Relaxed structures from a DFT study of gaseous TeH(SiH3); name: hydrido(silyl)tellurium

They can include metastable forms and fragments. An ion may have rearranged or come apart. Learned potentials proposed many of the starting structures.

The neutral form of TeH(SiH3) (4 H, 1 Si and 1 Te atoms, singlet), relaxed in ωB97X-D3(BJ):
6
pbc="F F F"
Te 1.11 -1.496 0.367
H 0.043 -1.775 1.595
Si -0.121 0.516 -0.364
H -1.51 0.184 -0.754
H -0.146 1.549 0.697
H 0.624 1.022 -1.54

The cation of TeH(SiH3) (4 H, 1 Si and 1 Te atoms, charge +1, doublet), relaxed in ωB97X-D3(BJ):
6
pbc="F F F"
Te 1.307 -1.353 0.027
H 0.458 -1.891 1.342
Si -0.293 0.63 -0.313
H -1.585 -0.043 -0.53
H -0.168 1.355 0.962
H 0.281 1.302 -1.488

The anion of TeH(SiH3) (4 H, 1 Si and 1 Te atoms, charge -1, doublet), relaxed in ωB97X-D3(BJ):
6
pbc="F F F"
Te 1.5 -1.553 0.603
H 0.338 -2.176 1.599
Si -0.402 0.456 -0.375
H -1.767 0.875 -0.961
H -0.183 1.55 0.64
H 0.514 0.848 -1.505
